Relaxed structures: P3221 SiO2(10-10) on F-43m ZnSe(110)

4 cells of SiO2(10-10) on 5 of ZnSe(110), with [0001] along [001]; the film is strained by +4.9% and +2.4% in the plane and −1.7% along its normal. The learned potential PET-MAD placed the film on the substrate, for up to three pairs of terminations. DFT then relaxed up to 6 Å on each side of the interface, with the rest of the substrate held and the rest of the film rigid, and the same atoms of each slab alone.

The interface (120 O, 50 Se, 60 Si and 50 Zn atoms), relaxed in r2SCAN+rVV10:
280
Lattice="0 5.6447 0 -19.9571 0 0 0 0 53.76" pbc="T T F"
Se -15.969 4.357 7.04
Se -11.977 4.357 7.04
Se -7.986 4.357 7.04
Se -3.995 4.357 7.04
Se -0.003 4.357 7.04
Zn -17.966 3.236 7.673
Zn -13.975 3.236 7.673
Zn -9.983 3.236 7.673
Zn -5.992 3.236 7.673
Zn -2 3.236 7.673
Zn -15.965 5.633 9.109
Zn -11.973 5.633 9.109
Zn -7.982 5.633 9.109
Zn -3.991 5.633 9.109
Zn 0.001 5.633 9.109
Se -17.962 1.408 9.211
Se -13.971 1.408 9.211
Se -9.979 1.408 9.211
Se -5.988 1.408 9.211
Se -1.996 1.408 9.211
Zn -17.96 2.833 11.209
Zn -13.969 2.833 11.209
Zn -9.977 2.833 11.209
Zn -5.986 2.833 11.209
Zn -1.994 2.833 11.209
Se -15.965 4.252 11.165
Se -11.974 4.252 11.165
Se -7.982 4.252 11.165
Se -3.991 4.252 11.165
Se 0 4.252 11.165
Zn -15.966 0 13.179
Zn -11.974 0 13.179
Zn -7.983 0 13.179
Zn -3.991 0 13.179
Zn 0 0 13.179
Se -17.961 1.411 13.179
Se -13.97 1.411 13.179
Se -9.979 1.411 13.179
Se -5.987 1.411 13.179
Se -1.996 1.411 13.179
Zn -17.961 2.822 15.175
Zn -13.97 2.822 15.175
Zn -9.979 2.822 15.175
Zn -5.987 2.822 15.175
Zn -1.996 2.822 15.175
Se -15.966 4.234 15.175
Se -11.974 4.234 15.175
Se -7.983 4.234 15.175
Se -3.991 4.234 15.175
Se 0 4.234 15.175
Zn -15.966 0 17.17
Zn -11.974 0 17.17
Zn -7.983 0 17.17
Zn -3.991 0 17.17
Zn 0 0 17.17
Se -17.961 1.411 17.17
Se -13.97 1.411 17.17
Se -9.979 1.411 17.17
Se -5.987 1.411 17.17
Se -1.996 1.411 17.17
Zn -17.961 2.822 19.166
Zn -13.97 2.822 19.166
Zn -9.979 2.822 19.166
Zn -5.987 2.822 19.166
Zn -1.996 2.822 19.166
Se -15.966 4.234 19.166
Se -11.974 4.234 19.166
Se -7.983 4.234 19.166
Se -3.991 4.234 19.166
Se 0 4.234 19.166
Se -2.002 1.299 20.979
Zn -19.889 0.042 21.095
Zn -4.077 0.041 21.108
Zn -11.967 0.023 21.168
Se -17.927 1.438 21.195
Se -13.98 1.438 21.241
Se -9.966 1.444 21.247
Se -6.017 1.468 21.231
Zn -15.965 5.631 21.164
Zn -7.97 5.641 21.179
Zn -2.017 2.796 22.811
Se -3.944 4.235 23.028
Se -0.036 4.193 22.974
Zn -14.036 2.927 23.239
Se -16.092 4.228 23.168
Se -11.976 4.247 23.174
Se -7.878 4.237 23.194
Zn -18.085 2.776 23.255
Zn -5.863 2.832 23.326
Zn -9.909 2.908 23.274
Se -1.96 1.72 24.861
Zn -0.522 5.504 24.897
Zn -3.39 5.506 24.978
Zn -16.251 0.035 25.128
Zn -11.98 0.023 25.166
Se -18.426 1.259 25.25
Se -9.73 1.297 25.229
Se -14.131 1.355 25.224
Zn -7.602 5.577 25.235
Se -5.476 1.297 25.278
O -1.855 4.633 26.106
O -6.716 4.366 26.343
O -16.115 4.483 26.508
O -11.467 4.479 26.473
O -3.492 3.011 27.315
Si -4.675 1.938 27.398
Si -19.272 2.054 27.359
Si -2.026 3.716 27.413
Si -9.604 1.918 27.468
Si -14.43 1.958 27.48
O -0.817 2.608 27.581
O -18.328 3.317 27.569
O -8.543 3.079 27.687
O -13.491 3.219 27.708
Si -7.048 3.716 27.736
Si -16.767 3.769 27.734
Si -11.95 3.74 27.769
O -15.924 2.36 27.929
O -11.042 2.396 27.977
O -5.957 2.566 28.119
O -13.955 0.613 28.222
O -9.112 0.582 28.222
O -4.132 0.625 28.174
O -18.997 0.731 28.246
O -2.123 4.645 28.768
O -16.924 4.742 29.041
O -7.072 4.737 29.001
O -11.962 4.688 29.095
Si -3.169 0.084 29.387
Si -18.095 0.132 29.482
Si -13.104 0.11 29.515
Si -8.196 0.135 29.491
O -2.383 1.352 30.047
O -17.386 1.433 30.107
O -12.404 1.422 30.118
O -7.457 1.425 30.106
O -4.12 5.039 30.509
O -19.111 5.058 30.523
O -14.141 5.077 30.553
O -9.179 5.085 30.564
O -15.375 2.803 31.204
O -10.381 2.796 31.209
O -5.403 2.801 31.212
O -0.423 2.81 31.192
Si -6.838 2.083 31.44
Si -1.852 2.066 31.414
Si -16.805 2.088 31.451
Si -11.815 2.089 31.453
Si -19.295 3.93 31.679
Si -14.306 3.93 31.679
Si -9.316 3.93 31.679
Si -4.327 3.93 31.679
O -17.864 3.208 31.918
O -12.875 3.208 31.918
O -7.885 3.208 31.918
O -2.896 3.208 31.918
O -16.681 0.869 32.507
O -11.692 0.869 32.507
O -6.703 0.869 32.507
O -1.713 0.869 32.507
O -19.803 4.631 33.044
O -14.813 4.631 33.044
O -9.824 4.631 33.044
O -4.835 4.631 33.044
Si -15.741 0.182 33.629
Si -10.752 0.182 33.629
Si -5.762 0.182 33.629
Si -0.773 0.182 33.629
O -19.809 1.382 34.214
O -14.82 1.382 34.214
O -9.831 1.382 34.214
O -4.841 1.382 34.214
O -16.68 5.136 34.75
O -11.69 5.136 34.75
O -6.701 5.136 34.75
O -1.712 5.136 34.75
O -17.865 2.801 35.344
O -12.876 2.801 35.344
O -7.887 2.801 35.344
O -2.898 2.801 35.344
Si -19.297 2.078 35.581
Si -14.308 2.078 35.581
Si -9.318 2.078 35.581
Si -4.329 2.078 35.581
Si -16.8 3.93 35.828
Si -11.811 3.93 35.828
Si -6.822 3.93 35.828
Si -1.833 3.93 35.828
O -15.369 3.208 36.067
O -10.38 3.208 36.067
O -5.391 3.208 36.067
O -0.402 3.208 36.067
O -19.176 0.869 36.657
O -14.187 0.869 36.657
O -9.197 0.869 36.657
O -4.208 0.869 36.657
O -17.308 4.631 37.193
O -12.319 4.631 37.193
O -7.33 4.631 37.193
O -2.34 4.631 37.193
Si -18.235 0.182 37.778
Si -13.246 0.182 37.778
Si -8.257 0.182 37.778
Si -3.268 0.182 37.778
O -17.314 1.382 38.364
O -12.325 1.382 38.364
O -7.336 1.382 38.364
O -2.347 1.382 38.364
O -19.174 5.136 38.899
O -14.185 5.136 38.899
O -9.196 5.136 38.899
O -4.206 5.136 38.899
O -15.371 2.801 39.493
O -10.381 2.801 39.493
O -5.392 2.801 39.493
O -0.403 2.801 39.493
Si -16.802 2.078 39.73
Si -11.813 2.078 39.73
Si -6.824 2.078 39.73
Si -1.835 2.078 39.73
Si -19.295 3.93 39.977
Si -14.306 3.93 39.977
Si -9.316 3.93 39.977
Si -4.327 3.93 39.977
O -17.864 3.208 40.216
O -12.875 3.208 40.216
O -7.885 3.208 40.216
O -2.896 3.208 40.216
O -16.681 0.869 40.806
O -11.692 0.869 40.806
O -6.703 0.869 40.806
O -1.713 0.869 40.806
O -19.809 4.633 41.341
O -14.82 4.633 41.341
O -9.83 4.633 41.341
O -4.841 4.633 41.341
Si -15.726 0.197 41.924
Si -10.737 0.197 41.924
Si -5.747 0.197 41.924
Si -0.758 0.197 41.924
O -19.781 1.383 42.505
O -14.792 1.383 42.505
O -9.802 1.383 42.505
O -4.813 1.383 42.505
O -16.649 5.205 43.088
O -11.66 5.205 43.088
O -6.671 5.205 43.088
O -1.681 5.205 43.088
O -17.907 2.909 43.548
O -12.917 2.909 43.548
O -7.928 2.909 43.548
O -2.939 2.909 43.548
Si -19.296 2.14 43.848
Si -14.307 2.14 43.848
Si -9.318 2.14 43.848
Si -4.328 2.14 43.848
Si -16.822 3.96 44.121
Si -11.833 3.96 44.121
Si -6.844 3.96 44.121
Si -1.855 3.96 44.121
O -15.418 3.201 44.337
O -10.429 3.201 44.337
O -5.439 3.201 44.337
O -0.45 3.201 44.337
O -19.018 0.973 44.952
O -14.028 0.973 44.952
O -9.039 0.973 44.952
O -4.05 0.973 44.952
O -17.37 4.651 45.486
O -12.381 4.651 45.486
O -7.391 4.651 45.486
O -2.402 4.651 45.486
Si -17.729 0.54 45.82
Si -12.74 0.54 45.82
Si -7.75 0.54 45.82
Si -2.761 0.54 45.82
O -16.942 1.466 46.717
O -11.952 1.466 46.717
O -6.963 1.466 46.717
O -1.974 1.466 46.717

The strained slab of P3221 SiO2(10-10) alone (120 O and 60 Si atoms), relaxed in r2SCAN+rVV10:
180
Lattice="0 5.6447 0 -19.9571 0 0 0 0 33.6" pbc="T T F"
O -16.414 5.162 6.722
O -11.466 5.162 6.712
O -6.435 5.161 6.722
O -1.489 5.162 6.712
O -13.238 3.047 7.249
O -3.26 3.047 7.248
O -18.224 3.063 7.248
O -8.246 3.063 7.248
Si -16.891 4.045 7.644
Si -11.915 4.041 7.641
Si -6.913 4.045 7.644
Si -1.937 4.04 7.641
Si -19.371 2.218 7.874
Si -14.388 2.204 7.87
Si -9.393 2.219 7.874
Si -4.41 2.203 7.87
O -15.817 2.789 8.009
O -10.825 2.797 8.003
O -5.839 2.789 8.009
O -0.847 2.797 8.002
O -14.122 0.843 8.612
O -4.144 0.842 8.612
O -19.108 0.853 8.609
O -9.13 0.853 8.608
O -17.342 4.533 9.176
O -12.353 4.527 9.177
O -7.363 4.533 9.176
O -2.375 4.527 9.178
Si -18.181 0.121 9.753
Si -13.19 0.117 9.754
Si -8.202 0.121 9.753
Si -3.211 0.117 9.754
O -17.305 1.345 10.351
O -12.314 1.343 10.35
O -7.326 1.345 10.351
O -2.335 1.343 10.35
O -19.177 5.128 10.864
O -14.187 5.128 10.867
O -9.199 5.128 10.864
O -4.208 5.128 10.867
O -15.371 2.803 11.461
O -10.382 2.803 11.46
O -5.393 2.803 11.461
O -0.404 2.803 11.46
Si -16.801 2.072 11.703
Si -11.812 2.072 11.703
Si -6.823 2.072 11.704
Si -1.833 2.072 11.703
Si -19.292 3.928 11.954
Si -14.303 3.928 11.954
Si -9.314 3.928 11.954
Si -4.324 3.928 11.954
O -17.861 3.206 12.192
O -12.872 3.206 12.192
O -7.883 3.206 12.192
O -2.893 3.206 12.192
O -16.679 0.867 12.782
O -11.689 0.867 12.782
O -6.7 0.867 12.782
O -1.711 0.867 12.782
O -19.8 4.629 13.319
O -14.811 4.629 13.319
O -9.822 4.629 13.319
O -4.832 4.629 13.319
Si -15.738 0.18 13.904
Si -10.749 0.18 13.904
Si -5.76 0.18 13.904
Si -0.77 0.18 13.904
O -19.806 1.381 14.489
O -14.817 1.381 14.489
O -9.828 1.381 14.489
O -4.839 1.381 14.489
O -16.677 5.135 15.024
O -11.688 5.135 15.024
O -6.698 5.135 15.024
O -1.709 5.135 15.024
O -17.863 2.8 15.619
O -12.873 2.8 15.619
O -7.884 2.8 15.619
O -2.895 2.8 15.619
Si -19.294 2.077 15.856
Si -14.305 2.077 15.856
Si -9.316 2.077 15.856
Si -4.326 2.077 15.856
Si -16.798 3.928 16.103
Si -11.808 3.928 16.103
Si -6.819 3.928 16.103
Si -1.83 3.928 16.103
O -15.367 3.206 16.341
O -10.377 3.206 16.341
O -5.388 3.206 16.341
O -0.399 3.206 16.341
O -19.173 0.867 16.931
O -14.184 0.867 16.931
O -9.195 0.867 16.931
O -4.205 0.867 16.931
O -17.305 4.629 17.468
O -12.316 4.629 17.468
O -7.327 4.629 17.468
O -2.338 4.629 17.468
Si -18.233 0.18 18.053
Si -13.243 0.18 18.053
Si -8.254 0.18 18.053
Si -3.265 0.18 18.053
O -17.312 1.381 18.638
O -12.322 1.381 18.638
O -7.333 1.381 18.638
O -2.344 1.381 18.638
O -19.172 5.135 19.173
O -14.182 5.135 19.173
O -9.193 5.135 19.173
O -4.204 5.135 19.173
O -15.368 2.8 19.768
O -10.379 2.8 19.768
O -5.389 2.8 19.768
O -0.4 2.8 19.768
Si -16.8 2.077 20.005
Si -11.81 2.077 20.005
Si -6.821 2.077 20.005
Si -1.832 2.077 20.005
Si -19.292 3.928 20.252
Si -14.303 3.928 20.252
Si -9.314 3.928 20.252
Si -4.324 3.928 20.252
O -17.861 3.206 20.491
O -12.872 3.206 20.491
O -7.883 3.206 20.491
O -2.893 3.206 20.491
O -16.679 0.867 21.08
O -11.689 0.867 21.08
O -6.7 0.867 21.08
O -1.711 0.867 21.08
O -19.806 4.632 21.615
O -14.817 4.632 21.615
O -9.828 4.632 21.615
O -4.838 4.632 21.615
Si -15.723 0.196 22.198
Si -10.734 0.196 22.198
Si -5.745 0.196 22.198
Si -0.756 0.196 22.198
O -19.778 1.381 22.78
O -14.789 1.381 22.78
O -9.8 1.381 22.78
O -4.81 1.381 22.78
O -16.646 5.203 23.363
O -11.657 5.203 23.363
O -6.668 5.203 23.363
O -1.679 5.203 23.363
O -17.904 2.908 23.822
O -12.915 2.908 23.822
O -7.925 2.908 23.822
O -2.936 2.908 23.822
Si -19.293 2.138 24.123
Si -14.304 2.138 24.123
Si -9.315 2.138 24.123
Si -4.325 2.138 24.123
Si -16.82 3.958 24.396
Si -11.83 3.958 24.396
Si -6.841 3.958 24.396
Si -1.852 3.958 24.396
O -15.415 3.199 24.611
O -10.426 3.199 24.611
O -5.437 3.199 24.611
O -0.448 3.199 24.611
O -19.015 0.972 25.227
O -14.026 0.972 25.227
O -9.037 0.972 25.227
O -4.047 0.972 25.227
O -17.367 4.649 25.761
O -12.378 4.649 25.761
O -7.389 4.649 25.761
O -2.399 4.649 25.761
Si -17.726 0.538 26.095
Si -12.737 0.538 26.095
Si -7.748 0.538 26.095
Si -2.759 0.538 26.095
O -16.939 1.465 26.991
O -11.95 1.465 26.991
O -6.96 1.465 26.991
O -1.971 1.465 26.991

The interface (120 O, 50 Se, 60 Si and 50 Zn atoms), relaxed in r2SCAN+rVV10:
280
Lattice="0 5.6447 0 -19.9571 0 0 0 0 53.76" pbc="T T F"
Se -15.969 4.357 7.023
Se -11.977 4.357 7.023
Se -7.986 4.357 7.023
Se -3.995 4.357 7.023
Se -0.003 4.357 7.023
Zn -17.966 3.236 7.656
Zn -13.975 3.236 7.656
Zn -9.983 3.236 7.656
Zn -5.992 3.236 7.656
Zn -2 3.236 7.656
Zn -15.965 5.633 9.092
Zn -11.973 5.633 9.092
Zn -7.982 5.633 9.092
Zn -3.991 5.633 9.092
Zn 0.001 5.633 9.092
Se -17.962 1.408 9.193
Se -13.971 1.408 9.193
Se -9.979 1.408 9.193
Se -5.988 1.408 9.193
Se -1.996 1.408 9.193
Se -15.965 4.252 11.148
Se -11.974 4.252 11.148
Se -7.982 4.252 11.148
Se -3.991 4.252 11.148
Se 0 4.252 11.148
Zn -17.96 2.833 11.192
Zn -13.969 2.833 11.192
Zn -9.977 2.833 11.192
Zn -5.986 2.833 11.192
Zn -1.994 2.833 11.192
Zn -15.966 0 13.161
Zn -11.974 0 13.161
Zn -7.983 0 13.161
Zn -3.991 0 13.161
Zn 0 0 13.161
Se -17.961 1.411 13.161
Se -13.97 1.411 13.161
Se -9.979 1.411 13.161
Se -5.987 1.411 13.161
Se -1.996 1.411 13.161
Zn -17.961 2.822 15.157
Zn -13.97 2.822 15.157
Zn -9.979 2.822 15.157
Zn -5.987 2.822 15.157
Zn -1.996 2.822 15.157
Se -15.966 4.234 15.157
Se -11.974 4.234 15.157
Se -7.983 4.234 15.157
Se -3.991 4.234 15.157
Se 0 4.234 15.157
Zn -15.966 0 17.153
Zn -11.974 0 17.153
Zn -7.983 0 17.153
Zn -3.991 0 17.153
Zn 0 0 17.153
Se -17.961 1.411 17.153
Se -13.97 1.411 17.153
Se -9.979 1.411 17.153
Se -5.987 1.411 17.153
Se -1.996 1.411 17.153
Zn -17.961 2.822 19.149
Zn -13.97 2.822 19.149
Zn -9.979 2.822 19.149
Zn -5.987 2.822 19.149
Zn -1.996 2.822 19.149
Se -15.966 4.234 19.149
Se -11.974 4.234 19.149
Se -7.983 4.234 19.149
Se -3.991 4.234 19.149
Se 0 4.234 19.149
Zn -12.03 0.008 21.112
Zn -8.022 0.019 21.087
Zn -3.954 0.032 21.127
Se -10.006 1.381 21.085
Se -5.978 1.389 21.109
Zn -19.921 0.006 21.164
Se -17.945 1.441 21.206
Se -13.996 1.432 21.192
Se -1.974 1.447 21.177
Zn -15.953 5.623 21.171
Zn -5.918 2.933 22.965
Se -8.027 4.12 22.973
Se -11.98 4.167 23.004
Zn -10.091 2.672 23.152
Zn -1.996 2.871 23.171
Se -15.886 4.245 23.184
Se -19.937 4.272 23.194
Se -3.985 4.352 23.2
Zn -13.913 2.734 23.315
Zn -17.89 2.841 23.256
Zn -8.156 0.218 24.508
Se -6.259 1.619 24.995
Zn -11.763 5.379 25.094
Se -9.989 1.388 25.16
Se -2.35 1.454 25.189
Se -17.966 1.433 25.309
Zn -15.97 5.525 25.317
Zn -4.581 5.486 25.314
Zn -0.399 5.53 25.277
Se -13.698 1.344 25.384
O -11.643 3.837 26.205
O -16.011 3.939 26.35
O -0.676 4.031 26.394
O -5.446 4.252 26.461
Si -1.618 2.895 26.93
Si -6.376 3.068 26.912
Si -12.389 2.679 26.957
Si -16.904 2.797 26.956
O -7.783 3.608 27.566
O -16.105 1.571 27.672
O -11.456 1.581 27.732
O -0.917 1.673 27.728
O -2.857 3.511 27.797
O -5.82 1.89 27.859
O -17.999 3.405 27.988
O -13.388 3.311 28.067
O -9.344 5.641 28.452
O -14.195 0.086 28.739
O -4.257 5.636 28.697
O -19.174 0.009 28.756
Si -8.192 4.564 28.85
Si -10.741 0.72 28.903
Si -15.612 0.805 29.005
Si -5.624 0.796 29.028
Si -0.6 0.785 29.035
Si -3.118 4.537 29.037
Si -18.074 4.538 29.144
Si -13.204 4.517 29.135
O -6.848 5.406 29.219
O -11.72 5.136 29.29
O -16.673 5.296 29.405
O -1.755 5.346 29.368
O -8.658 3.658 30.127
O -10.469 1.729 30.152
O -15.445 1.92 30.16
O -0.466 1.858 30.226
O -3.603 3.657 30.299
O -5.498 1.702 30.351
O -18.49 3.761 30.488
O -13.532 3.822 30.547
Si -9.46 2.594 31.09
Si -19.375 2.612 31.186
Si -14.402 2.62 31.175
Si -4.432 2.58 31.175
O -13.425 1.463 31.749
O -18.39 1.465 31.752
O -8.431 1.519 31.76
O -3.385 1.498 31.759
O -15.27 3.371 32.289
O -10.28 3.371 32.289
O -5.291 3.371 32.289
O -0.302 3.371 32.289
O -16.455 0.062 32.884
O -11.466 0.062 32.884
O -6.477 0.062 32.884
O -1.487 0.062 32.884
Si -17.887 0.785 33.121
Si -12.898 0.785 33.121
Si -7.908 0.785 33.121
Si -2.919 0.785 33.121
Si -15.39 4.577 33.367
Si -10.401 4.577 33.367
Si -5.412 4.577 33.367
Si -0.423 4.577 33.367
O -18.948 5.3 33.606
O -13.959 5.3 33.606
O -8.97 5.3 33.606
O -3.981 5.3 33.606
O -17.766 1.994 34.196
O -12.776 1.994 34.196
O -7.787 1.994 34.196
O -2.798 1.994 34.196
O -15.898 3.877 34.733
O -10.909 3.877 34.733
O -5.92 3.877 34.733
O -0.93 3.877 34.733
Si -16.825 2.681 35.318
Si -11.836 2.681 35.318
Si -6.847 2.681 35.318
Si -1.858 2.681 35.318
O -15.904 1.481 35.903
O -10.915 1.481 35.903
O -5.926 1.481 35.903
O -0.937 1.481 35.903
O -17.764 3.371 36.438
O -12.775 3.371 36.438
O -7.786 3.371 36.438
O -2.796 3.371 36.438
O -18.95 0.062 37.033
O -13.96 0.062 37.033
O -8.971 0.062 37.033
O -3.982 0.062 37.033
Si -15.392 0.785 37.27
Si -10.403 0.785 37.27
Si -5.414 0.785 37.27
Si -0.424 0.785 37.27
Si -17.885 4.577 37.517
Si -12.896 4.577 37.517
Si -7.906 4.577 37.517
Si -2.917 4.577 37.517
O -16.454 5.3 37.755
O -11.465 5.3 37.755
O -6.475 5.3 37.755
O -1.486 5.3 37.755
O -15.271 1.994 38.345
O -10.282 1.994 38.345
O -5.293 1.994 38.345
O -0.303 1.994 38.345
O -18.393 3.877 38.882
O -13.403 3.877 38.882
O -8.414 3.877 38.882
O -3.425 3.877 38.882
Si -19.32 2.681 39.467
Si -14.331 2.681 39.467
Si -9.341 2.681 39.467
Si -4.352 2.681 39.467
O -18.399 1.481 40.052
O -13.41 1.481 40.052
O -8.42 1.481 40.052
O -3.431 1.481 40.052
O -15.27 3.371 40.587
O -10.28 3.371 40.587
O -5.291 3.371 40.587
O -0.302 3.371 40.587
O -16.455 0.062 41.182
O -11.466 0.062 41.182
O -6.477 0.062 41.182
O -1.487 0.062 41.182
Si -17.887 0.785 41.419
Si -12.898 0.785 41.419
Si -7.908 0.785 41.419
Si -2.919 0.785 41.419
Si -15.392 4.574 41.664
Si -10.403 4.574 41.664
Si -5.414 4.574 41.664
Si -0.424 4.574 41.664
O -18.955 5.307 41.918
O -13.966 5.307 41.918
O -8.976 5.307 41.918
O -3.987 5.307 41.918
O -17.77 1.984 42.508
O -12.781 1.984 42.508
O -7.792 1.984 42.508
O -2.802 1.984 42.508
O -15.89 3.845 43.018
O -10.901 3.845 43.018
O -5.912 3.845 43.018
O -0.923 3.845 43.018
Si -16.788 2.639 43.618
Si -11.799 2.639 43.618
Si -6.81 2.639 43.618
Si -1.82 2.639 43.618
O -15.964 1.425 44.251
O -10.975 1.425 44.251
O -5.985 1.425 44.251
O -0.996 1.425 44.251
O -17.735 3.388 44.735
O -12.746 3.388 44.735
O -7.757 3.388 44.735
O -2.767 3.388 44.735
O -19.404 5.333 45.377
O -14.415 5.333 45.377
O -9.426 5.333 45.377
O -4.436 5.333 45.377
Si -17.968 4.753 45.482
Si -12.979 4.753 45.482
Si -7.989 4.753 45.482
Si -3 4.753 45.482
Si -15.507 0.92 45.772
Si -10.518 0.92 45.772
Si -5.529 0.92 45.772
Si -0.539 0.92 45.772
O -16.817 5.548 46.17
O -11.828 5.548 46.17
O -6.839 5.548 46.17
O -1.85 5.548 46.17
O -15.05 2.007 46.738
O -10.061 2.007 46.738
O -5.071 2.007 46.738
O -0.082 2.007 46.738

The strained slab of P3221 SiO2(10-10) alone (120 O and 60 Si atoms), relaxed in r2SCAN+rVV10:
180
Lattice="0 5.6447 0 -19.9571 0 0 0 0 34.56" pbc="T T F"
O -10.507 3.978 7.434
O -0.471 4.033 7.557
O -15.294 4.085 7.816
O -5.337 4.094 7.791
Si -11.32 3.027 8.28
Si -1.319 3.046 8.326
Si -16.233 3.064 8.421
Si -6.263 3.07 8.409
O -15.961 1.489 8.605
O -10.98 1.487 8.601
O -5.98 1.498 8.601
O -0.994 1.494 8.599
O -17.621 3.461 9.139
O -12.609 3.46 9.145
O -7.647 3.461 9.139
O -2.644 3.455 9.148
O -18.971 0.074 9.759
O -13.96 0.093 9.794
O -9.002 0.066 9.75
O -3.987 0.091 9.79
Si -15.398 0.787 9.962
Si -10.419 0.803 9.962
Si -5.421 0.794 9.958
Si -0.437 0.8 9.957
Si -17.882 4.638 10.24
Si -12.881 4.63 10.241
Si -7.906 4.639 10.239
Si -2.907 4.632 10.241
O -16.476 5.379 10.547
O -11.477 5.378 10.548
O -6.504 5.388 10.54
O -1.5 5.377 10.54
O -15.256 2.056 10.99
O -10.249 2.056 10.992
O -5.275 2.059 10.989
O -0.276 2.053 10.992
O -18.373 3.882 11.581
O -13.379 3.871 11.579
O -8.391 3.886 11.584
O -3.401 3.877 11.583
Si -19.307 2.692 12.154
Si -14.321 2.689 12.152
Si -9.326 2.695 12.155
Si -4.341 2.691 12.152
O -18.403 1.481 12.741
O -13.42 1.476 12.742
O -8.422 1.482 12.741
O -3.441 1.477 12.741
O -15.267 3.369 13.275
O -10.277 3.369 13.275
O -5.288 3.369 13.275
O -0.299 3.369 13.275
O -16.452 0.06 13.87
O -11.463 0.06 13.87
O -6.474 0.06 13.87
O -1.484 0.06 13.87
Si -17.884 0.783 14.107
Si -12.895 0.783 14.107
Si -7.905 0.783 14.107
Si -2.916 0.783 14.107
Si -15.387 4.576 14.354
Si -10.398 4.576 14.354
Si -5.409 4.576 14.354
Si -0.42 4.576 14.354
O -18.945 5.298 14.592
O -13.956 5.298 14.592
O -8.967 5.298 14.592
O -3.978 5.298 14.592
O -17.763 1.992 15.182
O -12.774 1.992 15.182
O -7.784 1.992 15.182
O -2.795 1.992 15.182
O -15.895 3.875 15.719
O -10.906 3.875 15.719
O -5.917 3.875 15.719
O -0.927 3.875 15.719
Si -16.822 2.679 16.304
Si -11.833 2.679 16.304
Si -6.844 2.679 16.304
Si -1.855 2.679 16.304
O -15.901 1.479 16.889
O -10.912 1.479 16.889
O -5.923 1.479 16.889
O -0.934 1.479 16.889
O -17.761 3.369 17.424
O -12.772 3.369 17.424
O -7.783 3.369 17.424
O -2.793 3.369 17.424
O -18.947 0.06 18.019
O -13.958 0.06 18.019
O -8.968 0.06 18.019
O -3.979 0.06 18.019
Si -15.389 0.783 18.256
Si -10.4 0.783 18.256
Si -5.411 0.783 18.256
Si -0.421 0.783 18.256
Si -17.882 4.576 18.503
Si -12.893 4.576 18.503
Si -7.904 4.576 18.503
Si -2.914 4.576 18.503
O -16.451 5.298 18.741
O -11.462 5.298 18.741
O -6.472 5.298 18.741
O -1.483 5.298 18.741
O -15.268 1.992 19.331
O -10.279 1.992 19.331
O -5.29 1.992 19.331
O -0.3 1.992 19.331
O -18.39 3.875 19.868
O -13.4 3.875 19.868
O -8.411 3.875 19.868
O -3.422 3.875 19.868
Si -19.317 2.679 20.453
Si -14.328 2.679 20.453
Si -9.338 2.679 20.453
Si -4.349 2.679 20.453
O -18.396 1.479 21.038
O -13.407 1.479 21.038
O -8.418 1.479 21.038
O -3.428 1.479 21.038
O -15.267 3.369 21.573
O -10.277 3.369 21.573
O -5.288 3.369 21.573
O -0.299 3.369 21.573
O -16.452 0.06 22.168
O -11.463 0.06 22.168
O -6.474 0.06 22.168
O -1.484 0.06 22.168
Si -17.884 0.783 22.405
Si -12.895 0.783 22.405
Si -7.905 0.783 22.405
Si -2.916 0.783 22.405
Si -15.389 4.572 22.65
Si -10.4 4.572 22.65
Si -5.411 4.572 22.65
Si -0.421 4.572 22.65
O -18.952 5.306 22.904
O -13.963 5.306 22.904
O -8.974 5.306 22.904
O -3.984 5.306 22.904
O -17.767 1.982 23.494
O -12.778 1.982 23.494
O -7.789 1.982 23.494
O -2.799 1.982 23.494
O -15.888 3.843 24.005
O -10.898 3.843 24.005
O -5.909 3.843 24.005
O -0.92 3.843 24.005
Si -16.785 2.637 24.605
Si -11.796 2.637 24.605
Si -6.807 2.637 24.605
Si -1.817 2.637 24.605
O -15.961 1.423 25.237
O -10.972 1.423 25.237
O -5.982 1.423 25.237
O -0.993 1.423 25.237
O -17.732 3.386 25.721
O -12.743 3.386 25.721
O -7.754 3.386 25.721
O -2.764 3.386 25.721
O -19.401 5.331 26.364
O -14.412 5.331 26.364
O -9.423 5.331 26.364
O -4.434 5.331 26.364
Si -17.965 4.751 26.468
Si -12.976 4.751 26.468
Si -7.987 4.751 26.468
Si -2.997 4.751 26.468
Si -15.504 0.919 26.759
Si -10.515 0.919 26.759
Si -5.526 0.919 26.759
Si -0.536 0.919 26.759
O -16.814 5.547 27.156
O -11.825 5.547 27.156
O -6.836 5.547 27.156
O -1.847 5.547 27.156
O -15.047 2.005 27.724
O -10.058 2.005 27.724
O -5.068 2.005 27.724
O -0.079 2.005 27.724
